Relaxed structures: I4/mcm Fe2B(101) on P41212 SiO2(100)

2 cells of Fe2B(101) on 1 of SiO2(100), with [010] along [010]; the film is strained by +3.7% and −2.5% in the plane and −0.7% along its normal. The learned potential PET-MAD placed the film on the substrate, for up to three pairs of terminations. DFT then relaxed up to 6 Å on each side of the interface, with the rest of the substrate held and the rest of the film rigid, and the same atoms of each slab alone.

The interface (14 B, 28 Fe, 32 O and 16 Si atoms), relaxed in r2SCAN+rVV10:
90
Lattice="4.9536 0 0 0 6.8552 0 0 0 43.2" pbc="T T F"
O 1.137 3.572 6.505
O 0.629 6.293 6.984
O 3.039 5.474 7.064
Si 1.492 4.84 7.267
Si 4.087 6.593 7.31
O 3.666 1.179 7.775
O 1.343 4.765 8.925
Si 3.437 1.758 9.3
O 1.906 2.177 9.497
O 4.392 3.012 9.584
Si 0.978 3.47 9.807
O 3.796 0.462 10.209
O 1.174 3.877 11.356
Si 3.989 0 11.752
O 0.569 6.405 11.962
O 3.046 5.591 12.09
Si 1.513 5.141 12.3
O 3.651 1.264 12.695
O 1.302 4.691 13.833
Si 3.441 1.714 14.229
O 1.908 2.164 14.439
O 4.385 2.978 14.567
Si 0.964 3.428 14.777
O 3.779 0.45 15.172
O 1.174 3.877 16.31
Si 3.989 0 16.705
O 0.569 6.405 16.916
O 3.046 5.591 17.044
Si 1.513 5.141 17.254
O 3.651 1.264 17.649
O 1.302 4.691 18.787
Si 3.441 1.714 19.182
O 1.908 2.164 19.392
O 4.385 2.978 19.52
Si 0.964 3.428 19.73
O 3.804 0.441 20.101
O 1.154 3.866 21.272
Si 4.025 6.793 21.611
O 0.623 6.404 21.841
O 3.111 5.494 21.873
Si 1.566 5.133 22.181
O 3.587 1.128 22.617
O 1.417 4.79 23.756
O 0.587 2.323 23.886
Si 4.083 1.661 24.052
O 3.048 2.862 24.526
Si 1.446 3.449 24.697
O 4.167 0.47 25.146
Fe 0.675 6.653 26.414
Fe 3.25 3.213 26.548
Fe 3.227 0.439 26.867
B 1.615 1.786 26.948
Fe 0.812 3.834 26.943
B 4.161 5.09 26.971
Fe 4.876 1.824 28.112
Fe 2.419 5.259 28.057
B 1.632 0.489 28.279
B 4.122 3.893 28.368
Fe 0.013 5.939 28.64
Fe 2.477 2.505 28.683
Fe 3.265 0.381 29.693
Fe 0.795 3.824 29.713
B 1.637 5.807 30.038
B 4.114 2.385 30.054
Fe 0.826 1.034 30.24
Fe 3.294 4.477 30.25
Fe 2.429 2.423 31.339
Fe 4.906 5.855 31.334
B 4.099 1.038 31.61
B 1.623 4.465 31.61
Fe 4.927 3.088 31.877
Fe 2.45 6.516 31.877
Fe 0.795 1.014 32.955
Fe 3.272 4.441 32.955
B 1.623 3.064 33.223
B 4.099 6.492 33.223
Fe 3.272 1.686 33.491
Fe 0.795 5.114 33.491
Fe 4.927 3.04 34.569
Fe 2.45 6.468 34.569
B 1.623 1.662 34.837
B 4.099 5.09 34.837
Fe 4.927 0.285 35.104
Fe 2.45 3.712 35.104
Fe 3.272 1.639 36.182
Fe 0.795 5.066 36.182
B 1.623 0.261 36.45
B 4.099 3.688 36.45
Fe 0.795 2.311 36.718
Fe 3.272 5.739 36.718

The strained slab of I4/mcm Fe2B(101) alone (14 B and 28 Fe atoms), relaxed in r2SCAN+rVV10:
42
Lattice="4.9536 0 0 0 6.8552 0 0 0 24" pbc="T T F"
Fe 3.201 3.16 6.915
Fe 0.724 6.588 6.915
B 1.589 1.746 7.276
B 4.066 5.173 7.276
Fe 3.228 0.443 7.359
Fe 0.751 3.87 7.359
Fe 4.835 1.849 8.455
Fe 2.358 5.277 8.455
B 1.589 0.522 8.707
B 4.066 3.949 8.707
Fe 2.435 2.524 9.06
Fe 4.912 5.952 9.06
Fe 3.219 0.398 10.101
Fe 0.743 3.825 10.101
B 4.074 2.389 10.432
B 1.598 5.817 10.432
Fe 0.78 1.05 10.632
Fe 3.257 4.477 10.632
Fe 2.389 2.438 11.73
Fe 4.865 5.865 11.73
B 4.058 1.05 12
B 1.581 4.478 12
Fe 4.885 3.101 12.268
Fe 2.408 6.528 12.268
Fe 0.753 1.027 13.346
Fe 3.23 4.454 13.346
B 1.581 3.077 13.614
B 4.058 6.504 13.614
Fe 3.23 1.699 13.881
Fe 0.753 5.127 13.881
Fe 4.885 3.053 14.959
Fe 2.408 6.48 14.959
B 1.581 1.675 15.227
B 4.058 5.103 15.227
Fe 4.885 0.297 15.495
Fe 2.408 3.725 15.495
Fe 3.23 1.651 16.573
Fe 0.753 5.079 16.573
B 1.581 0.274 16.84
B 4.058 3.701 16.84
Fe 0.753 2.324 17.108
Fe 3.23 5.751 17.108

The interface (14 B, 28 Fe, 32 O and 16 Si atoms), relaxed in r2SCAN+rVV10:
90
Lattice="4.9536 0 0 0 6.8552 0 0 0 44.8" pbc="T T F"
O 3.676 0.324 6.507
Si 3.956 0.175 7.984
O 0.573 6.581 8.454
O 3.128 5.717 8.766
O 3.649 1.395 9.054
Si 1.604 5.606 9.059
O 1.16 4.533 10.107
Si 3.381 1.703 10.592
O 1.815 2.079 10.826
O 4.274 2.967 11.072
Si 0.876 3.332 11.183
O 3.744 0.414 11.506
O 1.174 3.877 12.657
Si 3.989 0 13.052
O 0.569 6.405 13.262
O 3.046 5.591 13.39
Si 1.513 5.141 13.6
O 3.651 1.264 13.996
O 1.302 4.691 15.134
Si 3.441 1.714 15.529
O 1.908 2.164 15.739
O 4.385 2.978 15.867
Si 0.964 3.428 16.077
O 3.779 0.45 16.473
O 1.174 3.877 17.61
Si 3.989 0 18.006
O 0.569 6.405 18.216
O 3.046 5.591 18.344
Si 1.513 5.141 18.554
O 3.651 1.264 18.95
O 1.302 4.691 20.087
Si 3.441 1.714 20.483
O 1.908 2.164 20.693
O 4.385 2.978 20.821
Si 0.964 3.428 21.031
O 3.841 0.635 21.62
O 1.149 3.849 22.552
O 3.205 5.439 22.938
Si 4.094 6.784 23.059
O 0.716 6.401 23.162
Si 1.692 5.122 23.362
O 3.624 0.684 24.422
O 1.726 4.607 24.874
O 4.624 2.852 25.255
Si 3.714 1.587 25.817
Si 1.074 3.453 25.765
O 2.128 2.201 25.981
O 0.795 4.246 27.129
Fe 1.996 1.652 28.059
Fe 4.347 5.216 28.083
Fe 4.37 1.062 28.338
B 3.514 3.146 28.59
Fe 1.934 4.496 28.612
B 1.023 6.667 28.555
Fe 0.254 3.031 29.745
Fe 2.765 6.537 29.675
B 1.023 1.005 29.905
B 3.535 4.42 29.944
Fe 2.649 2.385 30.269
Fe 0.205 5.842 30.264
Fe 4.367 1.095 31.31
Fe 1.901 4.531 31.329
B 1.049 2.548 31.694
B 3.524 5.968 31.661
Fe 1.855 0.442 31.849
Fe 4.334 3.875 31.861
Fe 2.738 2.481 32.951
Fe 0.254 5.915 32.954
B 3.536 0.443 33.225
B 1.059 3.871 33.225
Fe 0.231 1.821 33.493
Fe 2.708 5.248 33.493
Fe 1.886 0.467 34.571
Fe 4.363 3.895 34.571
B 3.536 1.845 34.839
B 1.059 5.272 34.839
Fe 1.886 3.222 35.106
Fe 4.363 6.65 35.106
Fe 0.231 1.869 36.184
Fe 2.708 5.296 36.184
B 3.536 3.246 36.452
B 1.059 6.674 36.452
Fe 2.708 1.196 36.72
Fe 0.231 4.624 36.72
Fe 1.886 3.27 37.798
Fe 4.363 6.698 37.798
B 1.059 1.22 38.066
B 3.536 4.648 38.066
Fe 4.363 2.598 38.333
Fe 1.886 6.025 38.333
